Relaxed surfaces of CdCa2S3 (P-3m1)

Miller indices refer to the conventional cell with roughly a = 4.0 Å, c = 9.6 Å. A slab's termination, or an adsorbate's site, needn't be the most stable one. Unless it was free, the lattice is the bulk crystal's, which may come from another functional.

A (01-12) slab (10 Ca, 5 Cd and 15 S atoms), relaxed in r2SCAN+rVV10:
30
Lattice="3.9728 0 0 0 11.8058 0 0 0 26.308" pbc="T T F"
S 0 3.886 7.488
S 0 7.945 7.474
Ca 1.986 1.871 7.623
Ca 1.986 5.904 7.555
S 0 11.662 7.576
Cd 1.986 9.794 7.75
Cd 0 0.016 10.309
Ca 0 3.892 10.349
S 1.986 5.907 10.327
Ca 0 7.922 10.316
S 1.986 1.898 10.392
S 1.986 9.916 10.384
S 0 0.122 13.116
Ca 1.986 5.894 13.147
Cd 1.986 2.005 13.154
S 0 3.889 13.192
S 0 7.908 13.154
Ca 1.986 9.922 13.161
S 1.986 2.112 15.916
S 1.986 5.9 15.924
Ca 0 0.119 15.959
Cd 0 3.994 15.999
Ca 0 7.895 15.992
S 1.986 9.91 15.981
Cd 1.986 6.023 18.558
Ca 1.986 2.139 18.685
S 0 4.155 18.732
S 0 0.125 18.82
S 0 7.871 18.834
Ca 1.986 9.913 18.753

A (01-13) slab (20 Ca, 10 Cd and 30 S atoms), relaxed in r2SCAN+rVV10:
60
Lattice="7.9456 0 0 -1.9864 14.0913 0 0 0 26.7313" pbc="T T F"
S 0.005 12.029 7.791
S 3.967 12.032 7.791
Cd 5.96 13.408 7.957
Ca 5.957 10.118 8.261
Ca 1.988 10.198 8.255
S 0.012 8.183 8.613
S 3.96 8.183 8.613
Ca 1.977 6.296 9.156
Ca 5.969 6.296 9.154
S -0.002 4.304 9.516
S 3.974 4.372 9.504
S 0 0.737 10.064
Cd 2.048 2.614 10.07
Cd 5.897 2.615 10.073
S 3.973 0.782 10.211
Ca 0.078 12.802 10.512
Ca 3.895 12.802 10.511
S 1.987 10.812 10.994
S 5.959 10.845 10.973
Ca 3.98 8.849 11.363
Ca -0.008 8.852 11.366
S 1.985 6.901 11.863
S 5.961 6.902 11.865
Cd 0.003 5.052 12.161
Cd 3.969 5.06 12.165
S 1.972 3.188 12.63
S 5.973 3.192 12.631
Ca -0.001 1.208 12.975
Ca 3.973 1.22 12.994
S 0 13.346 13.366
S 3.973 13.346 13.366
Ca 5.959 11.381 13.737
Ca 1.987 11.393 13.757
S 0.014 9.413 14.101
S 3.959 9.409 14.1
Cd 1.983 7.549 14.57
Cd 5.963 7.541 14.566
S 0.002 5.7 14.868
S 3.971 5.699 14.866
Ca 1.994 3.749 15.366
Ca 5.952 3.752 15.369
S 0 1.789 15.737
S 3.973 1.756 15.758
Ca -0.078 13.89 16.219
Ca 4.051 13.89 16.22
S 5.959 11.819 16.52
Cd -0.062 9.987 16.661
Cd 4.035 9.986 16.659
S 1.986 11.864 16.667
S 5.958 8.228 17.227
S 1.988 8.297 17.216
Ca 0.009 6.305 17.575
Ca 3.963 6.305 17.578
S 1.974 4.417 18.119
S 5.973 4.418 18.118
Ca -0.002 2.402 18.477
Ca 3.975 2.482 18.471
Cd 1.986 13.284 18.775
S 1.981 0.572 18.94
S 5.966 0.569 18.941
